Relaxed structures: P42/nmc HfO2(001) on R-3m NaYS2(10-14)

5 cells of HfO2(001) on 2 of NaYS2(10-14), with [2-10] along [1-210]; the film is strained by +0.3% and −0.7% in the plane and +0.3% along its normal. The learned potential PET-MAD placed the film on the substrate, for up to three pairs of terminations. DFT then relaxed up to 6 Å on each side of the interface, with the rest of the substrate held and the rest of the film rigid, and the same atoms of each slab alone.

The interface (35 Hf, 14 Na, 70 O, 28 S and 14 Y atoms), relaxed in r2SCAN+rVV10:
161
Lattice="7.9174 0 0 0 7.9919 0 0 0 50.4" pbc="T T F"
S 1.982 6.346 6.777
S 5.941 6.346 6.777
Na 0.003 4.247 6.898
Na 3.962 4.247 6.898
S 1.98 2.053 6.975
S 5.938 2.053 6.975
Y 0.002 0.126 7.061
Y 3.96 0.126 7.061
S 0 0.292 9.701
S 3.959 0.292 9.701
Y 1.979 2.21 9.706
Y 5.938 2.21 9.706
Na 1.978 6.169 9.695
Na 5.936 6.169 9.695
S 3.958 4.085 9.796
S 7.916 4.085 9.796
Na 0 0.148 12.538
Na 3.959 0.148 12.538
S 1.979 2.248 12.467
S 5.938 2.248 12.467
Y 0 4.144 12.538
Y 3.959 4.144 12.538
S 1.979 6.041 12.608
S 5.938 6.041 12.608
Na 1.979 2.109 15.35
Na 5.938 2.109 15.35
S 0 4.208 15.279
S 3.959 4.208 15.279
Y 1.979 6.105 15.35
Y 5.938 6.105 15.35
S 0 0.01 15.421
S 3.959 0.01 15.421
S 1.979 6.169 18.091
S 5.938 6.169 18.091
Y 0 0.074 18.162
Y 3.959 0.074 18.162
S 1.979 1.971 18.233
S 5.938 1.971 18.233
Na 0 4.07 18.162
Na 3.959 4.07 18.162
S 3.965 0.129 20.904
S 7.903 0.126 20.9
Y 1.968 2.056 20.966
Y 5.949 2.072 20.976
Na 1.944 6.012 21
Na 5.931 5.998 20.958
S 3.951 3.965 21.057
S -0.001 3.945 21.228
S 2.054 1.958 23.622
S 5.929 2.069 23.659
Na 7.668 7.814 23.657
Y 3.936 3.874 23.801
Na 3.791 7.817 23.802
S 1.825 5.7 24.136
Y 0.039 3.765 24.153
S 5.687 5.748 24.418
O 5.886 0.533 26.095
O 0.78 2.398 26.113
O 4.063 3.647 26.075
O 2.796 7.473 26.066
O 7.702 4.946 26.194
Hf 1.341 6.195 26.757
Hf 5.843 4.616 26.921
Hf 7.347 1.322 27.135
Hf 2.516 2.922 27.096
Hf 4.364 7.842 27.133
O 0.246 7.56 27.743
O 6.406 2.908 27.928
O 5.001 6.122 27.936
O 1.848 4.617 27.963
O 3.455 1.414 28.08
O 2.675 6.967 28.627
O 5.872 0.545 28.723
O 1.014 2.103 28.672
O 4.131 3.764 28.674
O 7.188 5.205 28.71
Hf 5.06 2.255 29.614
Hf 0.304 3.8 29.64
Hf 3.468 5.392 29.622
Hf 1.981 0.573 29.682
Hf 6.669 6.906 29.654
O 0.379 7.684 30.58
O 3.569 1.31 30.69
O 6.705 2.904 30.659
O 1.917 4.53 30.658
O 5.075 6.113 30.655
O 1.187 2.083 31.239
O 4.334 3.703 31.231
O 7.483 5.329 31.235
O 2.723 6.942 31.223
O 5.95 0.454 31.273
Hf 7.477 1.355 32.255
Hf 2.727 2.953 32.255
Hf 5.894 4.551 32.255
Hf 1.143 6.15 32.255
Hf 4.31 7.748 32.255
O 3.519 1.355 33.291
O 6.686 2.953 33.291
O 1.935 4.551 33.291
O 5.102 6.15 33.291
O 0.352 7.748 33.291
O 5.895 0.555 33.797
O 1.144 2.154 33.797
O 4.311 3.752 33.797
O 7.478 5.35 33.797
O 2.728 6.949 33.797
Hf 1.935 0.555 34.833
Hf 5.102 2.154 34.833
Hf 0.352 3.752 34.833
Hf 3.518 5.35 34.833
Hf 6.685 6.949 34.833
O 3.519 1.353 35.876
O 6.686 2.952 35.876
O 1.936 4.55 35.876
O 5.103 6.148 35.876
O 0.352 7.747 35.876
O 5.894 0.555 36.378
O 1.144 2.153 36.378
O 4.311 3.751 36.378
O 7.478 5.35 36.378
O 2.727 6.948 36.378
Hf 7.477 1.355 37.421
Hf 2.727 2.953 37.421
Hf 5.894 4.551 37.421
Hf 1.143 6.15 37.421
Hf 4.31 7.748 37.421
O 3.524 1.357 38.431
O 6.691 2.955 38.431
O 1.941 4.554 38.431
O 5.108 6.152 38.431
O 0.358 7.751 38.431
O 5.896 0.555 39.032
O 1.146 2.153 39.032
O 4.313 3.751 39.032
O 7.48 5.35 39.032
O 2.73 6.948 39.032
Hf 1.921 0.548 40.028
Hf 5.088 2.146 40.028
Hf 0.338 3.744 40.028
Hf 3.505 5.343 40.028
Hf 6.671 6.941 40.028
O 3.512 1.337 41.007
O 6.679 2.936 41.007
O 1.929 4.534 41.007
O 5.096 6.132 41.007
O 0.345 7.731 41.007
O 5.887 0.536 41.736
O 1.137 2.135 41.736
O 4.304 3.733 41.736
O 7.471 5.331 41.736
O 2.72 6.93 41.736
Hf 7.469 1.337 42.677
Hf 2.718 2.936 42.677
Hf 5.885 4.534 42.677
Hf 1.135 6.132 42.677
Hf 4.302 7.731 42.677
O 3.51 1.337 43.618
O 6.677 2.935 43.618
O 1.926 4.533 43.618
O 5.093 6.132 43.618
O 0.343 7.73 43.618

The strained slab of P42/nmc HfO2(001) alone (35 Hf and 70 O atoms), relaxed in r2SCAN+rVV10:
105
Lattice="7.9174 0 0 0 7.9919 0 0 0 30.72" pbc="T T F"
O 5.851 0.561 6.593
O 1.101 2.159 6.592
O 4.268 3.758 6.592
O 7.435 5.356 6.592
O 2.685 6.954 6.593
Hf 7.43 1.358 7.539
Hf 2.68 2.956 7.538
Hf 5.846 4.555 7.539
Hf 1.096 6.152 7.539
Hf 4.263 7.751 7.539
O 3.494 1.37 8.47
O 6.661 2.968 8.47
O 1.91 4.565 8.47
O 5.079 6.165 8.47
O 0.327 7.762 8.47
O 5.88 0.575 9.198
O 1.127 2.172 9.197
O 4.297 3.772 9.197
O 7.463 5.37 9.198
O 2.713 6.968 9.198
Hf 1.914 0.573 10.166
Hf 5.081 2.172 10.166
Hf 0.331 3.77 10.166
Hf 3.498 5.369 10.167
Hf 6.665 6.967 10.166
O 3.506 1.355 11.173
O 6.673 2.953 11.173
O 1.923 4.551 11.173
O 5.09 6.15 11.173
O 0.339 7.748 11.173
O 5.881 0.555 11.763
O 1.131 2.153 11.763
O 4.297 3.752 11.763
O 7.465 5.349 11.763
O 2.714 6.948 11.763
Hf 7.452 1.378 12.78
Hf 2.702 2.977 12.78
Hf 5.869 4.575 12.78
Hf 1.118 6.173 12.78
Hf 4.285 7.772 12.78
O 3.494 1.378 13.816
O 6.661 2.977 13.816
O 1.911 4.575 13.816
O 5.077 6.174 13.816
O 0.327 7.772 13.816
O 5.87 0.579 14.323
O 1.119 2.177 14.323
O 4.287 3.776 14.323
O 7.453 5.374 14.323
O 2.703 6.973 14.323
Hf 1.91 0.579 15.358
Hf 5.077 2.177 15.358
Hf 0.327 3.776 15.358
Hf 3.494 5.374 15.358
Hf 6.661 6.972 15.358
O 3.495 1.377 16.402
O 6.662 2.975 16.402
O 1.911 4.574 16.402
O 5.078 6.172 16.402
O 0.328 7.771 16.402
O 5.869 0.579 16.903
O 1.119 2.177 16.903
O 4.286 3.775 16.903
O 7.453 5.374 16.903
O 2.702 6.972 16.903
Hf 7.452 1.378 17.946
Hf 2.702 2.977 17.946
Hf 5.869 4.575 17.946
Hf 1.118 6.173 17.946
Hf 4.285 7.772 17.946
O 3.5 1.381 18.956
O 6.667 2.979 18.956
O 1.916 4.578 18.956
O 5.083 6.176 18.956
O 0.333 7.774 18.956
O 5.872 0.579 19.557
O 1.121 2.177 19.557
O 4.288 3.775 19.557
O 7.455 5.374 19.557
O 2.705 6.972 19.557
Hf 1.896 0.571 20.553
Hf 5.063 2.17 20.553
Hf 0.313 3.768 20.553
Hf 3.48 5.367 20.553
Hf 6.647 6.965 20.553
O 3.487 1.361 21.532
O 6.654 2.959 21.532
O 1.904 4.558 21.532
O 5.071 6.156 21.532
O 0.321 7.755 21.532
O 5.863 0.56 22.262
O 1.112 2.158 22.262
O 4.279 3.757 22.262
O 7.446 5.355 22.262
O 2.696 6.954 22.262
Hf 7.444 1.361 23.202
Hf 2.693 2.959 23.202
Hf 5.861 4.558 23.202
Hf 1.11 6.156 23.202
Hf 4.277 7.754 23.202
O 3.485 1.36 24.143
O 6.652 2.959 24.143
O 1.901 4.557 24.143
O 5.068 6.155 24.143
O 0.318 7.754 24.143
